Relaxed structures: Cmcm FeAl6(001) on Pm-3m ZrRu(110)

5 cells of FeAl6(001) on 8 of ZrRu(110), with [010] along [001]; the film is strained by +1.8% and −0.1% in the plane and −0.8% along its normal. The learned potential PET-MAD placed the film on the substrate, for up to three pairs of terminations. DFT then relaxed up to 6 Å on each side of the interface, with the rest of the substrate held and the rest of the film rigid, and the same atoms of each slab alone.

The strained slab of Cmcm FeAl6(001) alone (90 Al and 15 Fe atoms), relaxed in r2SCAN+rVV10:
105
Lattice="-6.5082 0 0 -3.2541 -18.4079 0 0 0 25.6" pbc="T T F"
Al -5.339 -8.734 6.557
Al -2.457 -12.126 7.303
Al -2.5 -5.304 7.374
Al -5.886 -15.914 7.545
Al -5.927 -1.436 7.625
Al -4.828 -18.39 7.904
Al -7.927 -17.469 7.946
Al -8.173 -14.678 7.891
Al -4.803 -11.003 7.924
Al -4.827 -6.455 7.908
Al -1.646 -2.774 7.881
Al -4.453 -13.713 8.008
Al -7.467 -10.017 7.956
Al -7.491 -7.435 7.955
Al -4.529 -3.721 7.992
Al -3.509 -8.726 8.618
Al -3.628 -16.156 8.898
Al -6.836 -12.503 8.851
Al -6.842 -4.967 8.871
Al -3.634 -1.357 8.934
Al -2.655 -11.02 10.048
Fe -8.02 -16.099 10.139
Fe -1.563 -8.735 10.124
Al -2.643 -6.449 10.089
Fe -1.496 -1.375 10.137
Al -5.887 -17.442 10.248
Al -5.868 -14.742 10.214
Fe -4.784 -12.433 10.172
Al -5.896 -10.072 10.249
Al -5.892 -7.401 10.229
Fe -4.769 -5.037 10.166
Al -2.625 -3.736 10.243
Al -5.862 -2.725 10.248
Al -5.877 -0.023 10.229
Al -2.632 -13.731 10.266
Al -3.624 -8.733 11.344
Al -3.504 -16.081 11.532
Al -6.786 -12.387 11.506
Al -6.771 -5.076 11.518
Al -3.486 -1.375 11.554
Al -7.756 -17.399 12.33
Al -7.705 -14.81 12.316
Al -4.524 -13.709 12.337
Al -4.442 -11.127 12.303
Al -7.828 -10.027 12.307
Al -7.776 -7.459 12.304
Al -4.482 -6.359 12.31
Al -4.472 -3.774 12.331
Al -1.232 -2.675 12.323
Al -1.197 -0.082 12.321
Al -5.455 -16.119 13.165
Al -2.201 -12.437 13.165
Al -5.455 -8.756 13.165
Al -2.201 -5.074 13.165
Al -5.455 -1.393 13.165
Fe -7.472 -16.115 14.448
Al -3.126 -14.78 14.441
Fe -4.218 -12.434 14.448
Al -6.38 -11.098 14.441
Fe -7.472 -8.752 14.448
Al -3.126 -7.417 14.441
Fe -4.218 -5.07 14.448
Al -6.38 -3.735 14.441
Fe -0.964 -1.389 14.448
Al -3.126 -0.053 14.441
Al -3.133 -17.452 14.498
Al -6.387 -13.771 14.498
Al -3.133 -10.089 14.498
Al -6.387 -6.407 14.498
Al -3.133 -2.726 14.498
Al -5.464 -16.12 15.862
Al -2.21 -12.439 15.862
Al -5.464 -8.757 15.862
Al -2.21 -5.076 15.862
Al -5.464 -1.394 15.862
Al -7.778 -17.413 16.585
Al -7.818 -14.849 16.581
Al -4.524 -13.731 16.585
Al -4.564 -11.168 16.581
Al -7.778 -10.05 16.585
Al -7.818 -7.486 16.581
Al -4.524 -6.368 16.585
Al -4.564 -3.804 16.581
Al -1.27 -2.686 16.585
Al -1.31 -0.123 16.581
Al -3.628 -16.139 17.767
Al -6.882 -12.457 17.767
Al -3.628 -8.775 17.767
Al -6.882 -5.094 17.767
Al -3.628 -1.412 17.767
Fe -7.94 -16.126 18.562
Fe -4.686 -12.444 18.562
Fe -7.94 -8.763 18.562
Fe -4.686 -5.081 18.562
Fe -1.431 -1.4 18.562
Al -9.162 -18.397 18.77
Al -5.917 -17.547 18.786
Al -5.908 -14.715 18.77
Al -2.663 -13.865 18.786
Al -2.654 -11.034 18.77
Al -5.917 -10.184 18.786
Al -5.908 -7.352 18.77
Al -2.663 -6.502 18.786
Al -2.654 -3.671 18.77
Al -5.917 -2.821 18.786
